Relaxed surfaces of Tm3CdN (Pm-3m)

Miller indices refer to the conventional cell with roughly a = 4.7 Å. A slab's termination, or an adsorbate's site, needn't be the most stable one. Unless it was free, the lattice is the bulk crystal's, which may come from another functional.

A (100) slab (3 Cd, 3 N and 9 Tm atoms), relaxed in r2SCAN with the first 5 atoms held:
15
Lattice="4.7134 0 0 0 4.7134 0 0 0 27.0836" pbc="T T F"
Cd 0 0 12.363
Tm 2.357 2.357 12.363
Tm 2.357 0 14.72
Tm 0 2.357 14.72
N 2.357 2.357 14.72
Tm 2.357 2.357 7.767
Cd 0 0 8.02
N 2.357 2.357 9.996
Tm 2.357 0 10.058
Tm 0 2.357 10.058
Cd 0 0 17.065
Tm 2.357 2.357 17.093
N 2.357 2.357 19.355
Tm 2.357 0 19.484
Tm 0 2.357 19.484

A (110) slab (5 Cd, 5 N and 15 Tm atoms), relaxed in r2SCAN:
25
Lattice="4.7134 0 0 0 6.6658 0 0 0 31.9646" pbc="T T F"
Tm 2.357 1.99 8.096
N 2.357 0.172 9.316
Tm 0 6.579 9.265
Cd 0 3.164 9.52
Tm 2.357 4.833 10.777
Tm 2.357 1.468 11.203
N 2.357 3.337 12.655
Tm 0 3.358 12.653
Cd 0 6.624 12.668
Tm 2.357 5.05 14.261
Tm 2.357 1.733 14.383
N 2.357 0.011 15.982
Cd 0 3.355 15.982
Tm 0 6.653 15.982
Tm 2.357 1.733 17.581
Tm 2.357 5.05 17.703
N 2.357 3.337 19.31
Tm 0 3.358 19.311
Cd 0 6.624 19.296
Tm 2.357 1.468 20.762
Tm 2.357 4.833 21.187
Cd 0 3.164 22.445
N 2.357 0.172 22.648
Tm 0 6.579 22.7
Tm 2.357 1.99 23.868

A (211) slab (6 Cd, 6 N and 18 Tm atoms), relaxed in r2SCAN:
30
Lattice="6.6658 0 0 0 8.1639 0 0 0 26.8455" pbc="T T F"
Tm 1.355 7.843 7.754
Cd 0.154 2.492 8.694
Tm 3.478 2.529 8.745
N 0.053 6.686 8.857
Tm 4.797 5.639 9.189
Tm 1.436 5.111 9.599
N 3.399 3.997 10.436
Cd 3.243 8.062 10.526
Tm 6.604 8.077 10.615
Tm 5.287 2.939 11.395
Tm 1.909 2.533 11.684
Tm 3.37 5.469 12.343
N 0.037 1.376 12.514
Cd 0.099 5.413 12.488
Tm 4.805 0.184 13.294
Tm 1.472 7.98 13.551
N 3.37 6.788 14.332
Cd 3.432 2.751 14.357
Tm 0.037 2.695 14.503
Tm 5.242 5.631 15.161
Tm 1.954 5.225 15.451
Tm 3.271 0.087 16.23
Cd 6.576 0.102 16.319
N 0.066 4.167 16.41
Tm 4.769 3.053 17.246
Tm 1.465 2.525 17.657
N 3.386 1.478 17.989
Tm 0.145 5.635 18.1
Cd 3.487 5.672 18.152
Tm 4.688 0.321 19.092

A (210) slab (12 Cd, 12 N and 36 Tm atoms), relaxed in r2SCAN:
60
Lattice="9.4269 0 0 0 10.5396 0 0 0 27.9475" pbc="T T F"
Tm 2.224 0.974 7.86
Cd 0.006 6.222 7.934
Tm 9.207 9.411 8.562
Tm 2.61 4.319 8.807
N 2.487 9.648 8.793
Tm 4.871 9.819 8.799
Tm 6.911 4.045 8.872
N 7.061 9.408 8.958
Tm 2.5 7.488 9.591
Tm 6.894 7.362 9.735
Cd 0.086 2.167 9.811
Cd 4.61 2.18 9.865
Tm 0 5.249 10.638
Tm 7.254 0.154 10.757
N 7.016 5.19 10.781
N 2.392 5.292 10.778
Tm 2.201 10.486 10.904
Tm 4.704 5.28 11.098
Cd 4.708 8.445 11.839
Cd 9.403 8.443 11.823
Tm 2.292 3.194 11.938
Tm 7.135 3.19 12.009
Tm 4.724 1.011 12.777
Tm 2.173 6.435 12.83
Tm 7.256 6.321 12.894
N 2.354 1.071 12.969
N 7.082 1.062 12.963
Tm 0.005 1.091 13.136
Cd 0.015 4.24 13.942
Tm 7.088 9.452 13.868
Cd 4.729 4.192 14.005
Tm 2.375 9.519 14.08
Tm 4.719 7.341 14.811
N 2.369 7.37 14.984
N 7.067 7.361 14.979
Tm 6.886 1.997 15.118
Tm 2.542 2.111 15.054
Tm 0.011 7.421 15.17
Tm 2.422 5.242 15.938
Tm 7.006 5.238 16.01
Cd 4.689 10.529 16.124
Cd 9.422 10.527 16.108
Tm 9.417 3.152 16.85
Tm 6.914 8.485 17.043
N 7.105 3.14 17.17
N 2.302 3.242 17.166
Tm 2.54 8.278 17.19
Tm 4.713 3.182 17.309
Cd 4.799 6.265 18.136
Cd 9.323 6.252 18.082
Tm 2.18 1.069 18.212
Tm 7.213 0.943 18.357
N 2.347 9.563 18.99
Tm 7.323 4.112 19.141
Tm 2.197 4.387 19.076
Tm 0.158 9.152 19.148
N 7.2 9.324 19.155
Tm 4.494 9.561 19.386
Cd 4.719 2.21 20.013
Tm 6.937 7.458 20.087
